Relaxed surfaces of BaMgTe2 (Pnma)

Miller indices refer to the conventional cell with roughly a = 8.2 Å, b = 4.6 Å, c = 15.1 Å. A slab's termination, or an adsorbate's site, needn't be the most stable one. Unless it was free, the lattice is the bulk crystal's, which may come from another functional.

A (101) slab (8 Ba, 8 Mg and 16 Te atoms), relaxed in r2SCAN+rVV10:
32
Lattice="4.5899 0 0 0 17.4992 0 0 0 29.1405" pbc="T T F"
Mg 3.442 5.727 8.45
Te 3.442 8.359 8.539
Te 1.147 4.336 8.878
Ba 3.442 14.867 9.243
Te 1.147 17.339 9.345
Te 1.147 12.314 9.598
Mg 3.442 10.723 9.865
Ba 3.442 2.261 10.623
Ba 1.147 7.542 11.132
Mg 1.147 16.572 12.036
Te 3.442 9.85 12.542
Te 3.442 5.345 12.698
Te 3.442 15.099 12.665
Te 1.147 1.565 13.213
Ba 1.147 12.476 13.278
Mg 1.147 4.307 13.855
Mg 3.442 9.379 15.286
Ba 3.442 1.211 15.862
Te 3.442 12.122 15.927
Te 1.147 8.342 16.442
Te 1.147 16.087 16.476
Te 1.147 3.837 16.598
Mg 3.442 14.614 17.104
Ba 3.442 6.145 18.009
Ba 1.147 11.426 18.518
Mg 1.147 2.964 19.276
Te 3.442 1.373 19.543
Te 3.442 13.847 19.796
Ba 1.147 16.319 19.897
Te 3.442 9.351 20.262
Te 1.147 5.328 20.602
Mg 1.147 7.96 20.691

A (101) slab (8 Ba, 8 Mg and 16 Te atoms), relaxed in r2SCAN+rVV10 with the first 14 atoms held:
32
Lattice="4.5899 0 0 0 17.4992 0 0 0 29.8867" pbc="T T F"
Te 3.442 12.125 12.547
Ba 3.442 1.248 12.798
Te 1.147 8.286 12.985
Te 1.147 3.883 13.509
Te 1.147 16.144 13.456
Mg 3.442 14.617 13.74
Ba 3.442 6.274 14.763
Ba 1.147 11.225 15.123
Mg 1.147 2.882 16.147
Te 3.442 1.355 16.431
Te 3.442 13.616 16.377
Te 3.442 9.213 16.901
Ba 1.147 16.251 17.089
Te 1.147 5.374 17.34
Te 3.442 9.925 9.09
Ba 1.147 7.496 9.298
Te 3.442 14.944 9.496
Ba 1.147 12.429 9.947
Te 3.442 5.236 9.979
Te 1.147 1.316 10.12
Mg 1.147 16.2 10.423
Mg 1.147 3.879 10.726
Mg 3.442 9.466 11.866
Mg 1.147 8.034 18.021
Mg 3.442 13.62 19.16
Mg 3.442 1.299 19.463
Te 3.442 16.183 19.767
Ba 3.442 5.07 19.94
Te 1.147 12.263 19.908
Te 1.147 2.555 20.39
Ba 3.442 10.003 20.589
Te 1.147 7.575 20.797

A (001) slab (4 Ba, 4 Mg and 8 Te atoms), relaxed in r2SCAN+rVV10:
16
Lattice="4.5899 0 0 0 8.1677 0 0 0 30.2683" pbc="T T F"
Te 3.442 5.769 7.961
Mg 1.147 6.334 9.308
Ba 3.442 2.91 9.768
Te 1.147 0.533 10.899
Te 1.147 4.607 11.683
Ba 3.442 6.889 12.978
Mg 1.147 2.284 13.163
Te 3.442 1.865 14.644
Te 1.147 6.303 15.624
Mg 3.442 5.884 17.106
Ba 1.147 1.278 17.29
Te 3.442 3.56 18.586
Te 3.442 7.635 19.369
Ba 1.147 5.257 20.5
Mg 3.442 1.833 20.96
Te 1.147 2.399 22.307

A (100) slab (8 Ba, 8 Mg and 16 Te atoms), relaxed in r2SCAN+rVV10 with the first 18 atoms held:
32
Lattice="4.5899 0 0 0 15.4761 0 0 0 32.8704" pbc="T T F"
Te 3.442 0.504 12.258
Te 1.147 8.242 12.445
Mg 1.147 1.987 12.719
Ba 3.442 5.632 13.078
Te 3.442 11.842 13.849
Te 1.147 3.634 14.938
Ba 1.147 9.844 15.708
Mg 3.442 13.489 16.068
Te 3.442 7.234 16.341
Te 1.147 14.972 16.529
Mg 1.147 5.751 16.803
Ba 3.442 2.106 17.162
Te 3.442 11.372 17.933
Te 1.147 4.104 19.021
Ba 1.147 13.37 19.792
Mg 3.442 9.726 20.151
Te 3.442 0.504 20.425
Te 1.147 8.242 20.613
Te 1.147 15.233 8.166
Mg 3.442 13.735 8.419
Ba 3.442 2.198 9.336
Te 3.442 11.446 9.701
Te 1.147 4.108 10.797
Ba 1.147 13.294 11.675
Mg 3.442 9.755 11.904
Mg 1.147 2.017 20.966
Ba 3.442 5.556 21.195
Te 3.442 11.846 22.073
Te 1.147 3.708 23.17
Ba 1.147 9.936 23.534
Mg 1.147 5.996 24.451
Te 3.442 7.495 24.704

A (102) slab (8 Ba, 8 Mg and 16 Te atoms), relaxed in r2SCAN+rVV10:
32
Lattice="4.5899 0 0 0 22.5023 0 0 0 26.6269" pbc="T T F"
Te 1.147 19.741 7.817
Ba 3.442 17.246 8.393
Ba 3.442 22.326 8.715
Te 3.442 3.191 9.304
Te 1.147 14.843 9.408
Te 3.442 10.676 9.839
Mg 3.442 13.377 10.219
Mg 3.442 8.128 10.596
Mg 1.147 19.672 10.648
Mg 1.147 2.805 10.727
Te 1.147 22.36 11.204
Te 3.442 18.398 11.574
Te 1.147 7.119 11.673
Ba 1.147 10.777 12.539
Ba 1.147 16.038 12.881
Te 3.442 13.415 13.051
Te 1.147 3.158 13.576
Ba 3.442 0.536 13.746
Ba 3.442 5.796 14.087
Te 3.442 9.454 14.954
Te 1.147 20.677 15.053
Te 3.442 16.716 15.423
Mg 3.442 13.768 15.899
Mg 1.147 8.445 16.031
Mg 3.442 19.403 15.979
Mg 1.147 3.196 16.408
Te 1.147 5.897 16.788
Te 3.442 1.73 17.219
Te 1.147 13.382 17.323
Ba 1.147 16.749 17.912
Ba 1.147 21.829 18.234
Te 3.442 19.334 18.81
